Relaxed crystal structures

LaIn3O6 (P-3m1), relaxed in r2SCAN:
{"group": "P-3m1", "cell": {"a": 3.613, "c": 12.951}, "sites": [["La", "1a", 0, 0, 0], ["In", "1b", 0, 0, 0.5], ["In", "2d", "1/3", "2/3", 0.2592], ["O", "2d", "1/3", "2/3", 0.0916], ["O", "2d", "1/3", "2/3", 0.4265], ["O", "2d", "1/3", "2/3", 0.7401]]}

LaIn3O6 (Ia-3), relaxed in r2SCAN:
{"group": "Ia-3", "cell": {"a": 10.474}, "sites": [["La", "8b", 0.25, 0.25, 0.25], ["In", "24d", 0.4741, 0, 0.25], ["O", "48e", 0.4025, 0.1432, 0.3816]]}

LaIn3O6 (P21/m), relaxed in r2SCAN:
{"group": "P2_1/m", "cell": {"a": 9.031, "b": 3.343, "c": 9.138, "beta": 109.01}, "sites": [["La", "2e", 0.4371, 0.75, 0.2994], ["In", "2e", 0.0441, 0.75, 0.1686], ["In", "2e", 0.6697, 0.25, 0.093], ["In", "2e", 0.1761, 0.25, 0.5095], ["O", "2e", 0.3805, 0.75, 0.5442], ["O", "2e", 0.2132, 0.25, 0.268], ["O", "2e", 0.0344, 0.75, 0.3984], ["O", "2e", 0.4218, 0.25, 0.084], ["O", "2e", 0.894, 0.25, 0.0539], ["O", "2e", 0.2946, 0.25, 0.7547]]}

LaIn3O6 (P21/c), relaxed in r2SCAN:
{"group": "P2_1/n", "cell": {"a": 10.408, "b": 11.545, "c": 9.659, "beta": 108.3}, "sites": [["La", "4e", 0.7565, 0.6518, 0.191], ["La", "4e", 0.7542, 0.6517, 0.8122], ["In", "4e", 0.4061, 0.0995, 0.0514], ["In", "4e", 0.418, 0.1078, 0.3911], ["In", "4e", 0.4217, 0.1071, 0.7257], ["In", "4e", 0.4229, 0.6207, 0.0564], ["In", "4e", 0.4487, 0.6157, 0.4006], ["In", "4e", 0.4308, 0.6072, 0.7283], ["O", "4e", 0.2014, 0.1738, 0.9842], ["O", "4e", 0.2056, 0.163, 0.3107], ["O", "4e", 0.2068, 0.1599, 0.6587], ["O", "4e", 0.1248, 0.4735, 0.9581], ["O", "4e", 0.1207, 0.4813, 0.2837], ["O", "4e", 0.1144, 0.4788, 0.6273], ["O", "4e", 0.5468, 0.7767, 0.096], ["O", "4e", 0.5051, 0.7929, 0.4163], ["O", "4e", 0.527, 0.7807, 0.7611], ["O", "4e", 0.4104, 0.4281, 0.0528], ["O", "4e", 0.423, 0.4299, 0.3844], ["O", "4e", 0.421, 0.4233, 0.7317]]}

LaIn3O6 (Pmc21), relaxed in r2SCAN:
{"group": "Pmc2_1", "cell": {"a": 8.179, "b": 5.678, "c": 5.736}, "sites": [["La", "2a", 0, 0.726, 0.057], ["In", "2b", 0.5, 0.7278, 0.9771], ["In", "4c", 0.2576, 0.2417, 0.0065], ["O", "2a", 0, 0.8625, 0.4706], ["O", "2b", 0.5, 0.6276, 0.6108], ["O", "4c", 0.1922, 0.4507, 0.3046], ["O", "4c", 0.3173, 0.0908, 0.6638]]}

LaIn3O6 (Cmcm), relaxed in r2SCAN:
{"group": "Cmcm", "cell": {"a": 9.584, "b": 10.702, "c": 10.773}, "sites": [["La", "8g", 0.3057, 0.3855, 0.25], ["In", "8f", 0, 0.1381, 0.0789], ["In", "16h", 0.339, 0.1324, 0.0682], ["O", "4c", 0, 0.0393, 0.25], ["O", "8g", 0.3235, 0.0647, 0.25], ["O", "8f", 0, 0.224, 0.6087], ["O", "16h", 0.3299, 0.2347, 0.6056], ["O", "4b", 0, 0.5, 0], ["O", "8e", 0.1696, 0, 0]]}

LaIn3O6 (P21/c), relaxed in r2SCAN:
{"group": "P2_1/n", "cell": {"a": 9.659, "b": 9.884, "c": 11.542, "beta": 89.89}, "sites": [["La", "4e", 0.3958, 0.753, 0.6534], ["La", "4e", 0.7752, 0.7576, 0.6497], ["In", "4e", 0.0818, 0.4208, 0.1076], ["In", "4e", 0.4175, 0.4053, 0.0994], ["In", "4e", 0.748, 0.4201, 0.1075], ["In", "4e", 0.0816, 0.4494, 0.6156], ["In", "4e", 0.417, 0.4214, 0.6204], ["In", "4e", 0.7477, 0.4312, 0.6078], ["O", "4e", 0.0888, 0.2083, 0.1638], ["O", "4e", 0.4133, 0.2011, 0.1742], ["O", "4e", 0.7403, 0.205, 0.1587], ["O", "4e", 0.0893, 0.1131, 0.4776], ["O", "4e", 0.4148, 0.1256, 0.4738], ["O", "4e", 0.7431, 0.1212, 0.4824], ["O", "4e", 0.0855, 0.5059, 0.7928], ["O", "4e", 0.4199, 0.5444, 0.7775], ["O", "4e", 0.7476, 0.5268, 0.7806], ["O", "4e", 0.0893, 0.421, 0.4294], ["O", "4e", 0.4169, 0.411, 0.4276], ["O", "4e", 0.7421, 0.4225, 0.4242]]}

LaIn3O6 (P212121), relaxed in r2SCAN:
{"group": "P2_12_12_1", "cell": {"a": 9.86, "b": 9.657, "c": 11.551}, "sites": [["La", "4a", 0.7577, 0.3933, 0.9047], ["La", "4a", 0.7548, 0.773, 0.9005], ["In", "4a", 0.4154, 0.0819, 0.3584], ["In", "4a", 0.4136, 0.418, 0.3495], ["In", "4a", 0.4181, 0.7504, 0.3565], ["In", "4a", 0.4522, 0.0796, 0.8625], ["In", "4a", 0.4218, 0.4162, 0.8738], ["In", "4a", 0.4286, 0.7502, 0.8567], ["O", "4a", 0.2038, 0.085, 0.4215], ["O", "4a", 0.207, 0.4105, 0.4166], ["O", "4a", 0.2037, 0.7601, 0.409], ["O", "4a", 0.1233, 0.085, 0.7231], ["O", "4a", 0.1182, 0.4118, 0.728], ["O", "4a", 0.1202, 0.7546, 0.7326], ["O", "4a", 0.5071, 0.0828, 0.0418], ["O", "4a", 0.5436, 0.4156, 0.0285], ["O", "4a", 0.5259, 0.752, 0.0301], ["O", "4a", 0.4169, 0.0827, 0.6744], ["O", "4a", 0.4173, 0.4094, 0.6833], ["O", "4a", 0.4194, 0.7554, 0.6733]]}

YIn3O6 (P21/c), relaxed in r2SCAN:
{"group": "P2_1/n", "cell": {"a": 10.206, "b": 11.281, "c": 9.557, "beta": 108.76}, "sites": [["Y", "4e", 0.753, 0.6522, 0.1836], ["Y", "4e", 0.7562, 0.6541, 0.8188], ["In", "4e", 0.4011, 0.0964, 0.0501], ["In", "4e", 0.4148, 0.1072, 0.3889], ["In", "4e", 0.4204, 0.1073, 0.7252], ["In", "4e", 0.4213, 0.6242, 0.0563], ["In", "4e", 0.4537, 0.6166, 0.4018], ["In", "4e", 0.4329, 0.6099, 0.7315], ["O", "4e", 0.1998, 0.1851, 0.9822], ["O", "4e", 0.2045, 0.1744, 0.3082], ["O", "4e", 0.2063, 0.1741, 0.6602], ["O", "4e", 0.1296, 0.4675, 0.9577], ["O", "4e", 0.1277, 0.4753, 0.283], ["O", "4e", 0.1169, 0.4722, 0.6333], ["O", "4e", 0.5557, 0.7752, 0.0973], ["O", "4e", 0.4996, 0.7966, 0.4152], ["O", "4e", 0.5398, 0.7783, 0.7665], ["O", "4e", 0.4022, 0.4287, 0.0489], ["O", "4e", 0.4166, 0.4301, 0.3777], ["O", "4e", 0.4134, 0.423, 0.7336]]}

YIn3O6 (P21/m), relaxed in r2SCAN:
{"group": "P2_1/m", "cell": {"a": 8.895, "b": 3.268, "c": 8.984, "beta": 108.36}, "sites": [["Y", "2e", 0.4468, 0.75, 0.3083], ["In", "2e", 0.0576, 0.75, 0.17], ["In", "2e", 0.6684, 0.25, 0.0878], ["In", "2e", 0.1809, 0.25, 0.5109], ["O", "2e", 0.3914, 0.75, 0.5456], ["O", "2e", 0.2323, 0.25, 0.275], ["O", "2e", 0.0353, 0.75, 0.3965], ["O", "2e", 0.4227, 0.25, 0.0938], ["O", "2e", 0.8993, 0.25, 0.0599], ["O", "2e", 0.3039, 0.25, 0.7545]]}
